Relaxed crystal structures

Li3SbS3 (R3m), relaxed in HSE06:
{"group": "R3m", "cell": {"a": 10.646, "c": 4.24}, "sites": [["Li", "9b", 0.1452, 0.8548, 0], ["Sb", "3a", 0, 0, 0.568], ["S", "9b", 0.2166, 0.7834, 0.5007]]}

Li3SbTe3 (R3m), relaxed in HSE06:
{"group": "R3m", "cell": {"a": 11.943, "c": 4.828}, "sites": [["Li", "9b", 0.1409, 0.8591, 0], ["Sb", "3a", 0, 0, 0.5531], ["Te", "9b", 0.2139, 0.7861, 0.4863]]}

LiSbS2 (Pmn21), relaxed in HSE06:
{"group": "Pmn2_1", "cell": {"a": 3.827, "b": 11.281, "c": 4.474}, "sites": [["Li", "2a", 0, 0.0224, 0.02], ["Sb", "2a", 0, 0.3176, 0.5223], ["S", "2a", 0, 0.1048, 0.5203], ["S", "2a", 0, 0.6526, 0.381]]}

Li2BiSbS4 (Cm), relaxed in HSE06:
{"group": "Cm", "cell": {"a": 7.885, "b": 7.868, "c": 6.774, "beta": 123.51}, "sites": [["Li", "4b", 0, 0.246, 0], ["Bi", "2a", 0.4807, 0, 0.4673], ["Sb", "2a", 0.9695, 0, 0.4649], ["S", "2a", 0.2778, 0, 0.0307], ["S", "2a", 0.7798, 0, 0.0434], ["S", "4b", 0.2824, 0.2642, 0.527]]}

Li2BiSbS4 (C2), relaxed in HSE06:
{"group": "C2", "cell": {"a": 7.815, "b": 7.849, "c": 6.774, "beta": 125.1}, "sites": [["Sb", "2a", 0, 0.03, 0], ["Li", "2a", 0, 0.5144, 0], ["Bi", "2b", 0, 0.2708, 0.5], ["Li", "2b", 0, 0.7617, 0.5], ["S", "4c", 0.2385, 0.2405, 0.0054], ["S", "4c", 0.2522, 0.0075, 0.4973]]}

Li2LaSbS4 (C2), relaxed in r2SCAN:
{"group": "C2", "cell": {"a": 8.06, "b": 8.065, "c": 6.959, "beta": 127.23}, "sites": [["Sb", "2a", 0, 0.035, 0], ["Li", "2a", 0, 0.5034, 0], ["La", "2b", 0, 0.2626, 0.5], ["Li", "2b", 0, 0.7727, 0.5], ["S", "4c", 0.2402, 0.2357, 0.0194], ["S", "4c", 0.2449, 0.0108, 0.5011]]}

Li2LaSbSe4 (C2), relaxed in r2SCAN:
{"group": "C2", "cell": {"a": 8.336, "b": 8.414, "c": 7.241, "beta": 126.46}, "sites": [["Sb", "2a", 0, 0.032, 0], ["Li", "2a", 0, 0.502, 0], ["La", "2b", 0, 0.25, 0.5], ["Li", "2b", 0, 0.758, 0.5], ["Se", "4c", 0.2459, 0.2343, 0.0176], ["Se", "4c", 0.2461, 0.001, 0.4973]]}

Li2LaSbTe4 (C2), relaxed in r2SCAN:
{"group": "C2", "cell": {"a": 8.881, "b": 9.068, "c": 7.744, "beta": 125.83}, "sites": [["Sb", "2a", 0, 0.028, 0], ["Li", "2a", 0, 0.5006, 0], ["La", "2b", 0, 0.2305, 0.5], ["Li", "2b", 0, 0.7495, 0.5], ["Te", "4c", 0.2515, 0.2293, 0.0167], ["Te", "4c", 0.2453, -0.0159, 0.4914]]}

Li2AcSbS4 (C2), relaxed in HSE06:
{"group": "C2", "cell": {"a": 8.441, "b": 8.225, "c": 7.102, "beta": 130.08}, "sites": [["Sb", "2a", 0, 0.038, 0], ["Li", "2a", 0, 0.462, 0], ["Ac", "2b", 0, 0.2709, 0.5], ["Li", "2b", 0, 0.8067, 0.5], ["S", "4c", 0.2359, 0.2325, 0.0374], ["S", "4c", 0.2359, 0.007, 0.5067]]}

Li2YSbS4 (C2), relaxed in r2SCAN:
{"group": "C2", "cell": {"a": 7.72, "b": 7.74, "c": 6.759, "beta": 124.91}, "sites": [["Sb", "2a", 0, 0.03, 0], ["Li", "2a", 0, 0.5137, 0], ["Y", "2b", 0, 0.2568, 0.5], ["Li", "2b", 0, 0.7598, 0.5], ["S", "4c", 0.2381, 0.2465, -0.005], ["S", "4c", 0.249, 0.0111, 0.4953]]}

Li2YSbS4 (C2), relaxed in HSE06:
{"group": "C2", "cell": {"a": 7.73, "b": 7.749, "c": 6.742, "beta": 124.9}, "sites": [["Sb", "2a", 0, 0.032, 0], ["Li", "2a", 0, 0.5135, 0], ["Y", "2b", 0, 0.2557, 0.5], ["Li", "2b", 0, 0.7595, 0.5], ["S", "4c", 0.2341, 0.2442, -0.0057], ["S", "4c", 0.2494, 0.0115, 0.4952]]}

Li2LuSbS4 (C2), relaxed in HSE06:
{"group": "C2", "cell": {"a": 7.657, "b": 7.665, "c": 6.691, "beta": 124.46}, "sites": [["Sb", "2a", 0, 0.03, 0], ["Li", "2a", 0, 0.5126, 0], ["Lu", "2b", 0, 0.2548, 0.5], ["Li", "2b", 0, 0.7596, 0.5], ["S", "4c", 0.2316, 0.2456, -0.0133], ["S", "4c", 0.2497, 0.0107, 0.495]]}

Li2LuSbS4 (R-3m), relaxed in HSE06:
{"group": "R-3m", "cell": {"a": 3.847, "c": 37.114}, "sites": [["Lu", "3a", 0, 0, 0], ["Sb", "3b", 0, 0, 0.5], ["Li", "6c", 0, 0, 0.2513], ["S", "6c", 0, 0, 0.374], ["S", "6c", 0, 0, 0.1236]]}
